Relaxed structures: Im-3m Na(111) on P-3m1 NiTe2(0001)

3 cells of Na(111) on 7 of NiTe2(0001), with [11-2] along [5-4-10]; the film is strained by −0.6% and −0.6% in the plane and +0.7% along its normal. The learned potential PET-MAD placed the film on the substrate, for up to three pairs of terminations. DFT then relaxed up to 6 Å on each side of the interface, with the rest of the substrate held and the rest of the film rigid, and the same atoms of each slab alone.

The interface (Na30Ni21Te42), relaxed in r2SCAN+rVV10:
93
Lattice="-1.9245 10.0001 0 -7.6981 -6.6667 0 0 0 40.32" pbc="T T F"
Te -7.698 -2.228 7.208
Te -3.849 -2.228 7.208
Te -5.774 1.106 7.208
Te -1.925 1.106 7.208
Te -7.698 4.439 7.208
Te -3.849 4.439 7.208
Te -1.925 7.772 7.208
Ni -5.773 -3.341 8.535
Ni -7.697 -0.007 8.535
Ni -3.848 -0.007 8.535
Ni -5.773 3.326 8.535
Ni -1.924 3.326 8.535
Ni -3.848 6.659 8.535
Ni -1.924 9.993 8.535
Te -7.699 -4.45 9.813
Te -5.775 -1.116 9.813
Te -1.926 -1.116 9.813
Te -7.699 2.217 9.813
Te -3.85 2.217 9.813
Te -5.775 5.55 9.813
Te -1.926 5.55 9.813
Te -7.698 -2.222 12.547
Te -3.849 -2.222 12.547
Te -5.773 1.111 12.547
Te -1.924 1.111 12.547
Te -7.698 4.444 12.547
Te -3.849 4.444 12.547
Te -1.925 7.778 12.547
Ni -5.773 -3.333 13.85
Ni -7.698 0 13.85
Ni -3.849 0 13.85
Ni 0 0 13.85
Ni -5.773 3.333 13.85
Ni -1.925 3.333 13.85
Ni -3.849 6.667 13.85
Te -7.698 -4.445 15.152
Te -5.774 -1.111 15.152
Te -1.924 -1.111 15.152
Te -7.698 2.222 15.152
Te -3.849 2.222 15.152
Te -5.773 5.556 15.152
Te -1.924 5.556 15.152
Te -1.895 1.07 17.744
Te -7.666 4.402 17.75
Te -3.82 4.401 17.734
Te -1.898 7.735 17.749
Te -7.657 -2.263 17.78
Te -3.831 -2.252 17.779
Te -5.752 1.05 17.781
Ni -5.75 -3.37 19.118
Ni -7.675 -0.048 19.12
Ni -3.833 -0.044 19.118
Ni -9.601 3.29 19.077
Ni -5.754 3.285 19.094
Ni -1.898 3.289 19.093
Ni -3.83 6.628 19.093
Te -7.667 -4.52 20.439
Te -1.896 -1.134 20.436
Te -7.715 2.174 20.441
Te -3.826 2.179 20.413
Te -5.759 5.496 20.417
Te -1.922 5.512 20.416
Te -5.762 -1.162 20.527
Na -5.783 3.227 22.574
Na -1.848 3.305 22.569
Na -3.891 6.675 22.574
Na -5.705 -3.526 22.695
Na -7.854 -0.015 22.695
Na -3.745 0.095 22.703
Na -1.922 9.958 22.808
Na -5.79 -1.145 25.143
Na -3.838 4.4 25.166
Na -8.193 -3.991 25.835
Na -2.125 -1.809 25.828
Na -6.99 2.344 25.836
Na -3.533 1.198 26.982
Na -6.79 5.718 26.963
Na -1.241 6.314 26.99
Na -5.779 -1.154 28.377
Na -3.854 4.402 28.377
Na -1.93 9.957 28.377
Na -6.42 2.179 29.634
Na -0.646 3.291 29.634
Na -4.495 7.735 29.634
Na -3.211 1.069 30.926
Na -7.06 5.514 30.926
Na -1.286 6.625 30.926
Na -5.774 -1.151 31.919
Na -3.849 4.405 31.919
Na -1.925 9.96 31.919
Na -6.407 2.182 33.134
Na -0.634 3.294 33.134
Na -4.483 7.738 33.134

The strained slab of Im-3m Na(111) alone (Na30), relaxed in r2SCAN+rVV10:
30
Lattice="-1.9245 10.0001 0 -7.6981 -6.6667 0 0 0 24" pbc="T T F"
Na -6.434 2.188 6.686
Na -0.646 3.298 6.693
Na -4.5 7.742 6.683
Na -3.221 1.077 7.979
Na -7.064 5.528 7.986
Na -1.301 6.634 7.985
Na -5.789 -1.145 8.891
Na -3.862 4.402 8.895
Na -1.936 9.967 8.893
Na -6.432 2.184 10.224
Na -0.656 3.296 10.222
Na -4.506 7.738 10.222
Na -3.224 1.071 11.514
Na -7.074 5.517 11.516
Na -1.302 6.625 11.515
Na -5.791 -1.152 12.56
Na -3.867 4.404 12.56
Na -1.942 9.959 12.56
Na -6.432 2.181 13.818
Na -0.659 3.292 13.818
Na -4.508 7.737 13.818
Na -3.223 1.071 15.109
Na -7.072 5.516 15.109
Na -1.299 6.627 15.109
Na -5.786 -1.149 16.103
Na -3.862 4.407 16.103
Na -1.937 9.962 16.103
Na -6.42 2.184 17.317
Na -0.646 3.295 17.317
Na -4.495 7.74 17.317
